Relaxed crystal structures

Ba2AgAu6 (I4/mmm), relaxed in r2SCAN:
{"group": "I4/mmm", "cell": {"a": 5.205, "c": 16.878}, "sites": [["Ba", "4e", 0, 0, 0.3735], ["Ag", "2a", 0, 0, 0], ["Au", "4c", 0, 0.5, 0], ["Au", "4d", 0, 0.5, 0.25], ["Au", "4e", 0, 0, 0.1732]]}

Ba2AgAu6 (Cmcm), relaxed in r2SCAN:
{"group": "Cmcm", "cell": {"a": 9.756, "b": 5.947, "c": 14.201}, "sites": [["Ba", "8f", 0, 0.1647, 0.1104], ["Au", "16h", 0.3333, 0.1547, 0.0777], ["Au", "8g", 0.2513, 0.3956, 0.25], ["Ag", "4c", 0, 0.6498, 0.25]]}

Ba2AgAu6 (P31m), relaxed in r2SCAN:
{"group": "P31m", "cell": {"a": 4.903, "c": 86.349}, "sites": [["Ba", "1a", 0, 0, 0], ["Ba", "1a", 0, 0, 0.0474], ["Ba", "1a", 0, 0, 0.0951], ["Ba", "1a", 0, 0, 0.1429], ["Ba", "1a", 0, 0, 0.1907], ["Ba", "1a", 0, 0, 0.2386], ["Ba", "1a", 0, 0, 0.2864], ["Ba", "1a", 0, 0, 0.3342], ["Ba", "1a", 0, 0, 0.382], ["Ba", "1a", 0, 0, 0.4299], ["Ba", "1a", 0, 0, 0.4777], ["Ba", "1a", 0, 0, 0.5255], ["Ba", "1a", 0, 0, 0.5734], ["Ba", "1a", 0, 0, 0.6211], ["Ba", "1a", 0, 0, 0.6691], ["Ba", "1a", 0, 0, 0.7173], ["Au", "2b", "1/3", "2/3", 0.0235], ["Au", "2b", "1/3", "2/3", 0.0711], ["Au", "2b", "1/3", "2/3", 0.119], ["Au", "2b", "1/3", "2/3", 0.1668], ["Au", "2b", "1/3", "2/3", 0.2146], ["Au", "2b", "1/3", "2/3", 0.2625], ["Au", "2b", "1/3", "2/3", 0.3103], ["Au", "2b", "1/3", "2/3", 0.3581], ["Au", "2b", "1/3", "2/3", 0.406], ["Au", "2b", "1/3", "2/3", 0.4538], ["Au", "2b", "1/3", "2/3", 0.5016], ["Au", "2b", "1/3", "2/3", 0.5494], ["Au", "2b", "1/3", "2/3", 0.5972], ["Au", "2b", "1/3", "2/3", 0.6449], ["Au", "2b", "1/3", "2/3", 0.6927], ["Au", "2b", "1/3", "2/3", 0.7392], ["Ag", "3c", 0.3305, 0, 0.7665], ["Au", "3c", 0.6669, 0, 0.7947], ["Au", "1a", 0, 0, 0.8232], ["Ag", "2b", "1/3", "2/3", 0.8232], ["Au", "3c", 0.3336, 0, 0.8514], ["Au", "3c", 0.6662, 0, 0.8805], ["Au", "1a", 0, 0, 0.9095], ["Au", "2b", "1/3", "2/3", 0.9097], ["Ag", "3c", 0.3322, 0, 0.9376], ["Au", "3c", 0.6625, 0, 0.9665]]}

Ba2AgAu6 (C2), relaxed in r2SCAN:
{"group": "C2", "cell": {"a": 17.045, "b": 8.486, "c": 15.293, "beta": 91.12}, "sites": [["Ba", "4c", 0.2204, -0.0028, 0.0722], ["Ba", "4c", 0.4705, 0, 0.1602], ["Ba", "4c", 0.9087, 0.0021, 0.3065], ["Ba", "4c", 0.1502, -0.0052, 0.3854], ["Ba", "4c", 0.384, 0.0012, 0.4659], ["Au", "4c", 0.13, 0.3671, 0.0513], ["Au", "4c", 0.3189, 0.3321, 0.1294], ["Au", "4c", 0.5938, 0.3032, 0.2042], ["Au", "4c", 0.7921, 0.3058, 0.2586], ["Au", "4c", 0.0501, 0.3272, 0.3409], ["Au", "4c", 0.2535, 0.3434, 0.4042], ["Au", "2b", 0, 0.855, 0.5], ["Au", "4c", 0.1018, 0.6925, 0.0169], ["Au", "4c", 0.3693, 0.6774, 0.1032], ["Au", "4c", 0.5544, 0.6304, 0.181], ["Au", "4c", 0.8144, 0.6257, 0.2759], ["Au", "4c", 0.019, 0.6697, 0.353], ["Au", "4c", 0.273, 0.683, 0.4403], ["Au", "2b", 0, 0.1855, 0.5], ["Ag", "2a", 0, 0.1911, 0], ["Au", "4c", 0.9743, 0.9003, 0.0902], ["Ag", "4c", 0.6829, 0.8041, 0.228], ["Ag", "4c", 0.6702, 0.0859, 0.3129], ["Au", "4c", 0.716, 0.0992, 0.1386]]}

Ba2AgAu6 (P2/m), relaxed in r2SCAN:
{"group": "P2/m", "cell": {"a": 14.947, "b": 4.44, "c": 10.186, "beta": 91.15}, "sites": [["Ba", "2m", 0.2644, 0, 0.1192], ["Ba", "2m", 0.042, 0, 0.7664], ["Ba", "2m", 0.3557, 0, 0.693], ["Au", "2n", 0.0873, 0.5, 0.0464], ["Au", "2n", 0.2178, 0.5, 0.8563], ["Au", "1f", 0, 0.5, 0.5], ["Au", "2n", 0.314, 0.5, 0.3992], ["Ag", "2m", 0.2005, 0, 0.4386], ["Au", "2n", 0.176, 0.5, 0.5956], ["Au", "2n", 0.1309, 0.5, 0.3085], ["Ag", "1d", 0.5, 0, 0], ["Au", "2n", 0.4561, 0.5, 0.2084], ["Au", "2n", 0.6086, 0.5, 0.0528], ["Au", "1h", 0.5, 0.5, 0.5], ["Au", "2m", 0.5746, 0, 0.6271]]}

Ba2AgAu6 (Pm), relaxed in r2SCAN:
{"group": "Pm", "cell": {"a": 14.682, "b": 4.546, "c": 10.191, "beta": 91.53}, "sites": [["Ba", "1a", 0.2644, 0, 0.1192], ["Ba", "1a", 0.7366, 0, 0.8782], ["Ba", "1a", 0.0461, 0, 0.7622], ["Ba", "1a", 0.964, 0, 0.2384], ["Ba", "1a", 0.3649, 0, 0.7026], ["Ba", "1a", 0.654, 0, 0.3009], ["Au", "1b", 0.0919, 0.5, 0.0485], ["Au", "1b", 0.9162, 0.5, 0.9524], ["Au", "1b", 0.2265, 0.5, 0.8619], ["Au", "1b", 0.7828, 0.5, 0.1387], ["Au", "1b", 0.0061, 0.5, 0.5016], ["Ag", "1b", 0.3207, 0.5, 0.4066], ["Ag", "1b", 0.6919, 0.5, 0.5918], ["Au", "1a", 0.2081, 0, 0.4432], ["Au", "1a", 0.8062, 0, 0.5596], ["Au", "1b", 0.1848, 0.5, 0.6004], ["Au", "1b", 0.8283, 0.5, 0.3997], ["Au", "1b", 0.1384, 0.5, 0.3104], ["Au", "1b", 0.873, 0.5, 0.6918], ["Au", "1a", 0.493, 0, 0.0544], ["Ag", "1b", 0.4596, 0.5, 0.2196], ["Au", "1b", 0.5518, 0.5, 0.7768], ["Au", "1b", 0.606, 0.5, 0.0414], ["Au", "1b", 0.4055, 0.5, 0.9502], ["Au", "1b", 0.5075, 0.5, 0.4949], ["Au", "1a", 0.5827, 0, 0.616], ["Au", "1a", 0.4289, 0, 0.376]]}

Ba2AgAu6 (Amm2), relaxed in r2SCAN:
{"group": "Amm2", "cell": {"a": 4.602, "b": 42.556, "c": 4.681}, "sites": [["Ba", "4d", 0, 0.0654, -0.0007], ["Ba", "4d", 0, 0.2008, 0], ["Au", "2b", 0.5, 0, -0.0251], ["Ag", "4e", 0.5, 0.1336, -0.0155], ["Au", "4e", 0.5, 0.0354, 0.4728], ["Au", "4e", 0.5, 0.0981, 0.4837], ["Au", "4e", 0.5, 0.1689, 0.4807], ["Au", "4e", 0.5, 0.2326, 0.4975], ["Au", "2a", 0, 0, 0.5696], ["Au", "4d", 0, 0.1336, 0.5878]]}

Ba4Ag3Au15 (R32), relaxed in r2SCAN:
{"group": "R32", "cell": {"a": 8.739, "c": 23.067}, "sites": [["Ba", "6c", 0, 0, 0.155], ["Ba", "6c", 0, 0, 0.3471], ["Au", "18f", 0.3358, 0.038, 0.7651], ["Au", "18f", 0.6632, 0.9601, 0.7341], ["Ag", "9d", 0.1894, 0, 0], ["Au", "9e", 0.807, 0, 0.5]]}

Ba2AgAu6 (C2), relaxed in r2SCAN:
{"group": "C2", "cell": {"a": 16.939, "b": 8.459, "c": 24.899, "beta": 97.3}, "sites": [["Ba", "4c", 0.2285, 0.0016, 0.0446], ["Ba", "4c", 0.4864, -0.0017, 0.0958], ["Ba", "4c", 0.9419, 0.0066, 0.1871], ["Ba", "4c", 0.1997, 0, 0.2405], ["Ba", "4c", 0.6503, 0.0027, 0.3307], ["Ba", "4c", 0.9009, 0.0026, 0.3822], ["Ba", "4c", 0.1409, -0.0086, 0.4334], ["Ba", "4c", 0.379, -0.0069, 0.4743], ["Au", "4c", 0.1328, 0.3642, 0.0304], ["Au", "4c", 0.3372, 0.3307, 0.0808], ["Au", "4c", 0.6097, 0.3074, 0.1297], ["Au", "4c", 0.8164, 0.307, 0.153], ["Au", "4c", 0.0938, 0.3253, 0.2063], ["Au", "4c", 0.2856, 0.371, 0.2548], ["Au", "4c", 0.5572, 0.374, 0.3146], ["Au", "4c", 0.7643, 0.3298, 0.3609], ["Au", "4c", 0.0359, 0.3229, 0.4126], ["Au", "4c", 0.2552, 0.3209, 0.4463], ["Au", "2b", 0, 0.8108, 0.5], ["Au", "4c", 0.1017, 0.6979, 0.0121], ["Au", "4c", 0.3808, 0.6704, 0.0601], ["Au", "4c", 0.5789, 0.638, 0.1087], ["Au", "4c", 0.8512, 0.6347, 0.1744], ["Au", "4c", 0.0439, 0.6722, 0.2206], ["Au", "4c", 0.3289, 0.6972, 0.2703], ["Au", "4c", 0.5296, 0.693, 0.3019], ["Au", "4c", 0.7968, 0.6702, 0.3524], ["Au", "4c", 0.0078, 0.6633, 0.3975], ["Au", "4c", 0.2569, 0.6556, 0.4549], ["Au", "2b", 0, 0.1466, 0.5], ["Au", "4c", 0.9864, 0.9138, 0.0545], ["Ag", "4c", 0.7146, 0.8097, 0.1425], ["Au", "4c", 0.6976, 0.1036, 0.1979], ["Ag", "4c", 0.7265, 0.0972, 0.087], ["Ag", "4c", 0.4202, 0.1982, 0.2848], ["Ag", "4c", 0.4136, 0.918, 0.3381], ["Au", "4c", 0.4434, 0.9031, 0.2296]]}

Ba2AgAu6 (C2/m), relaxed in r2SCAN:
{"group": "C2/m", "cell": {"a": 24.108, "b": 4.67, "c": 19.782, "beta": 126.4}, "sites": [["Ba", "4i", 0.1338, 0, 0.5156], ["Ba", "4i", 0.1376, 0, 0.8203], ["Ba", "4i", 0.358, 0, 0.6898], ["Ba", "4i", 0.361, 0, 0.9687], ["Ag", "2a", 0, 0, 0], ["Ag", "2d", 0, 0.5, 0.5], ["Ag", "4i", 0.3755, 0, 0.3389], ["Au", "4i", 0.0088, 0, 0.8645], ["Au", "4i", 0.0312, 0, 0.3053], ["Au", "4i", 0.0409, 0, 0.6001], ["Au", "4i", 0.1241, 0, 0.1608], ["Au", "4i", 0.2111, 0, 0.7219], ["Au", "4i", 0.2497, 0, 0.0386], ["Au", "4i", 0.2478, 0, 0.1763], ["Au", "4i", 0.2503, 0, 0.3225], ["Au", "4i", 0.2513, 0, 0.4624], ["Au", "4i", 0.4641, 0, 0.9028], ["Au", "4i", 0.4714, 0, 0.1929], ["Au", "4i", 0.4977, 0, 0.6433]]}
